Relaxed structures: Fm-3m Co2MnSn(100) on Fm-3m TiN(100)

1 cell of Co2MnSn(100) on 2 of TiN(100), with [01-1] along [001]; the film is strained by +0.9% and +0.9% in the plane and −0.9% along its normal. The learned potential PET-MAD placed the film on the substrate, for up to three pairs of terminations. DFT then relaxed up to 6 Å on each side of the interface, with the rest of the substrate held and the rest of the film rigid, and the same atoms of each slab alone.

The interface (8 Co, 4 Mn, 12 N, 4 Sn and 12 Ti atoms), relaxed in r2SCAN+rVV10:
40
Lattice="2.9929 2.9929 0 -2.9929 2.9929 0 0 0 35.84" pbc="T T F"
N -2.991 2.993 6.571
N 0.001 2.993 6.571
Ti -1.496 4.487 6.753
Ti 1.497 4.487 6.753
N -1.497 4.488 8.734
N 1.496 4.488 8.734
Ti -0.002 2.991 8.754
Ti 2.991 2.991 8.754
Ti 1.494 1.496 10.834
Ti 1.494 4.489 10.834
N 0 2.992 10.864
N 0 5.984 10.864
N 1.495 1.496 12.956
Ti -0.001 2.992 12.962
Ti 2.992 2.993 12.962
N 1.495 4.489 12.956
Ti 1.496 1.496 15.074
N 0 2.993 15.119
N 2.992 2.993 15.123
Ti 1.496 4.489 15.074
N -1.497 1.497 17.109
N 1.496 1.497 17.109
Ti 0 0 17.289
Ti 0 2.993 17.265
Co -1.497 1.497 18.989
Co 1.497 1.497 18.989
Mn 0 0.001 20.446
Sn 0 2.994 20.466
Co -1.496 1.497 21.91
Co 1.496 1.497 21.91
Sn 0 0.001 23.38
Mn 0 2.994 23.383
Co -1.496 1.497 24.851
Co 1.497 1.497 24.851
Mn 0 0.001 26.321
Sn 0 2.994 26.321
Co -1.496 1.497 27.791
Co 1.497 1.497 27.791
Sn 0 0.001 29.261
Mn 0 2.994 29.261

The strained slab of Fm-3m Co2MnSn(100) alone (8 Co, 4 Mn and 4 Sn atoms), relaxed in r2SCAN+rVV10:
16
Lattice="2.9929 2.9929 0 -2.9929 2.9929 0 0 0 24" pbc="T T F"
Co -1.496 1.497 6.749
Co 1.498 1.499 6.749
Sn 0 2.994 8.295
Mn 0 0.001 8.353
Co -1.496 1.498 9.793
Co 1.497 1.498 9.793
Sn 0.001 0.001 11.27
Mn 0 2.994 11.255
Co -1.496 1.498 12.735
Co 1.497 1.498 12.735
Mn 0 0.001 14.205
Sn 0 2.994 14.205
Co -1.496 1.498 15.675
Co 1.497 1.498 15.675
Sn 0 0.001 17.145
Mn 0 2.994 17.145

The interface (8 Co, 4 Mn, 12 N, 4 Sn and 12 Ti atoms), relaxed in r2SCAN+rVV10:
40
Lattice="2.9929 2.9929 0 -2.9929 2.9929 0 0 0 36" pbc="T T F"
N -2.991 2.993 6.514
N 0.001 2.993 6.514
Ti -1.496 4.487 6.697
Ti 1.497 4.487 6.697
Ti -0.002 2.991 8.698
Ti 2.991 2.991 8.698
N -1.497 4.488 8.678
N 1.496 4.488 8.678
Ti 1.494 1.496 10.778
N 0 2.992 10.808
Ti 1.494 4.489 10.778
N 0 5.984 10.808
N 1.495 1.496 12.894
Ti -0.002 2.992 12.918
Ti 2.991 2.992 12.918
N 1.495 4.489 12.885
Ti 1.494 1.496 15.02
N -0.002 2.992 15.029
N 2.991 2.992 15.029
Ti 1.495 4.489 14.997
Ti -0.002 2.992 17.07
Ti 2.991 2.992 17.07
N 1.494 4.489 17.113
N 1.494 1.496 17.19
Mn 1.495 1.496 19.303
Sn 1.494 4.488 19.423
Co -0.002 2.992 20.736
Co 2.991 2.992 20.736
Sn 1.495 1.496 22.288
Mn 1.495 4.489 22.319
Co -0.002 2.992 23.748
Co 2.991 2.992 23.748
Mn 1.495 1.496 25.234
Sn 1.495 4.489 25.234
Co -0.002 2.992 26.704
Co 2.991 2.992 26.704
Sn 1.495 1.496 28.174
Mn 1.495 4.489 28.174
Co -0.002 2.992 29.644
Co 2.991 2.992 29.644

The strained slab of Fm-3m Co2MnSn(100) alone (8 Co, 4 Mn and 4 Sn atoms), relaxed in r2SCAN+rVV10:
16
Lattice="2.9929 2.9929 0 -2.9929 2.9929 0 0 0 24" pbc="T T F"
Sn -1.495 1.497 6.776
Mn -1.495 4.49 6.894
Co -2.991 2.994 8.278
Co 0.002 2.994 8.278
Mn -1.495 1.497 9.783
Sn -1.495 4.49 9.807
Co -2.991 2.994 11.262
Co 0.002 2.994 11.262
Sn -1.495 1.497 12.735
Mn -1.495 4.49 12.735
Co -2.991 2.994 14.205
Co 0.002 2.994 14.205
Mn -1.495 1.497 15.675
Sn -1.495 4.49 15.675
Co -2.991 2.994 17.145
Co 0.002 2.994 17.145
